Relaxed surfaces of La2W2O9 (P-1)

Miller indices refer to the conventional cell with roughly a = 7.0 Å, b = 7.2 Å, c = 7.3 Å, alpha = 70.3°, beta = 83.6°, gamma = 85.3°. A slab's termination, or an adsorbate's site, needn't be the most stable one. Unless it was free, the lattice is the bulk crystal's, which may come from another functional.

A (100) slab with OH added as an adsorbate (1 H, 8 La, 37 O and 8 W atoms, net moment 1 μB), relaxed in r2SCAN with the first 26 atoms held:
54
Lattice="-2.4442 6.8697 0 -7.3049 0 0 0 0 29.4966" pbc="T T F"
O -7.656 5.985 6.601
O -4.325 1.647 7.541
La -6.566 4.108 7.662
O -4.037 4.509 7.658
O -7.03 0.937 7.909
O -1.587 3.177 7.867
W -5.338 0.27 7.979
O -6.187 6.171 8.743
W -2.73 4.287 8.845
La -2.024 0.93 8.936
O -8.5 5.364 9.057
O -6.088 3.578 9.904
O -3.587 5.711 9.929
O -5.322 0.939 10.013
O -2.94 3.021 10.119
O -7.699 1.197 11.003
W -6.161 2.211 11.109
La -7.003 5.657 11.177
O -2.724 0.377 11.271
W -3.648 6.124 11.89
O -2.017 5.331 11.972
O -7.222 3.364 12.244
O -4.954 2.053 12.431
O -4.735 4.795 12.357
La -2.25 2.487 12.618
O -1.143 0.307 13.371
O -6.981 5.817 13.597
La -5.875 3.612 14.384
O -3.413 1.313 14.638
O -3.226 4.014 14.57
O -8.209 2.813 14.745
O -6.111 0.83 15.024
W -6.953 6.846 15.069
O -5.438 5.832 15.799
La -1.16 0.571 15.85
W -1.996 3.966 15.897
O -7.726 4.977 15.983
O -5.158 3.198 16.923
O -2.823 5.291 16.902
O -4.61 0.451 17.094
O -2.073 2.644 17.105
O -6.729 0.704 17.846
La -6.107 5.28 18.133
O -1.869 0.073 18.211
W -5.386 1.972 18.222
O -8.47 5.119 19.016
W -2.822 5.923 18.999
O -6.568 2.969 19.163
O -4.085 1.654 19.363
O -3.931 4.592 19.408
La -1.681 2.324 19.704
O -0.35 0.188 20.351
O -1.982 2.939 21.683
H -2.283 3.24 22.541

A (100) slab (8 La, 36 O and 8 W atoms), relaxed in HSE06+D4 with the first 26 atoms held:
52
Lattice="-2.4442 6.8697 0 -7.3049 0 0 0 0 29.4966" pbc="T T F"
O -7.656 5.985 6.601
O -4.325 1.647 7.541
La -6.566 4.108 7.662
O -4.037 4.509 7.658
O -7.03 0.937 7.909
O -1.587 3.177 7.867
W -5.338 0.27 7.979
O -6.187 6.171 8.743
W -2.73 4.287 8.845
La -2.024 0.93 8.936
O -8.5 5.364 9.057
O -6.088 3.578 9.904
O -3.587 5.711 9.929
O -5.322 0.939 10.013
O -2.94 3.021 10.119
O -7.699 1.197 11.003
W -6.161 2.211 11.109
La -7.003 5.657 11.177
O -2.724 0.377 11.271
W -3.648 6.124 11.89
O -2.017 5.331 11.972
O -7.222 3.364 12.244
O -4.954 2.053 12.431
O -4.735 4.795 12.357
La -2.25 2.487 12.618
O -1.143 0.307 13.371
O -6.976 5.823 13.594
La -5.884 3.671 14.342
O -3.154 4.053 14.525
O -3.398 1.323 14.609
O -8.203 2.762 14.719
O -6.111 0.763 14.98
W -4.483 0.004 15.069
O -5.403 5.756 15.681
La -1.127 0.473 15.774
W -1.95 3.914 15.836
O -7.713 4.914 15.939
O -5.186 3.104 16.807
O -2.774 5.211 16.904
O -4.552 0.407 17.017
O -2.036 2.565 17.038
O -6.941 0.786 17.86
La -6.094 5.203 17.981
W -5.401 1.851 18.075
O -4.375 6.819 18.173
W -2.764 5.866 18.923
O -6.543 2.955 19.04
O -8.376 5.241 18.999
O -4.098 1.642 19.25
La -1.55 1.989 19.252
O -3.755 4.489 19.366
O -0.465 0.144 20.297

A (100) slab with OH added as an adsorbate (1 H, 8 La, 37 O and 8 W atoms, net moment 1 μB), relaxed in HSE06+D4 with the first 26 atoms held:
54
Lattice="-2.4442 6.8697 0 -7.3049 0 0 0 0 29.4966" pbc="T T F"
O -7.656 5.985 6.601
O -4.325 1.647 7.541
La -6.566 4.108 7.662
O -4.037 4.509 7.658
O -7.03 0.937 7.909
O -1.587 3.177 7.867
W -5.338 0.27 7.979
O -6.187 6.171 8.743
W -2.73 4.287 8.845
La -2.024 0.93 8.936
O -8.5 5.364 9.057
O -6.088 3.578 9.904
O -3.587 5.711 9.929
O -5.322 0.939 10.013
O -2.94 3.021 10.119
O -7.699 1.197 11.003
W -6.161 2.211 11.109
La -7.003 5.657 11.177
O -2.724 0.377 11.271
W -3.648 6.124 11.89
O -2.017 5.331 11.972
O -7.222 3.364 12.244
O -4.954 2.053 12.431
O -4.735 4.795 12.357
La -2.25 2.487 12.618
O -1.143 0.307 13.371
O -6.968 5.819 13.555
La -5.88 3.636 14.35
O -3.211 3.985 14.532
O -3.415 1.296 14.615
O -8.203 2.809 14.714
O -6.108 0.796 14.978
W -6.957 6.836 15.024
La -1.164 0.571 15.803
W -1.984 3.963 15.847
O -5.448 5.836 15.762
O -7.717 4.972 15.919
O -2.805 5.304 16.82
O -5.16 3.204 16.858
O -4.631 0.449 17.055
O -2.062 2.659 17.055
O -6.687 0.709 17.757
O -1.858 0.073 18.124
La -6.099 5.283 18.065
W -5.384 1.995 18.159
O -8.469 5.132 18.927
W -2.815 5.919 18.9
O -6.572 2.978 19.084
O -4.08 1.687 19.284
O -3.935 4.612 19.311
La -1.663 2.278 19.626
O -0.343 0.187 20.241
O -1.978 2.913 21.588
H -2.264 3.218 22.446
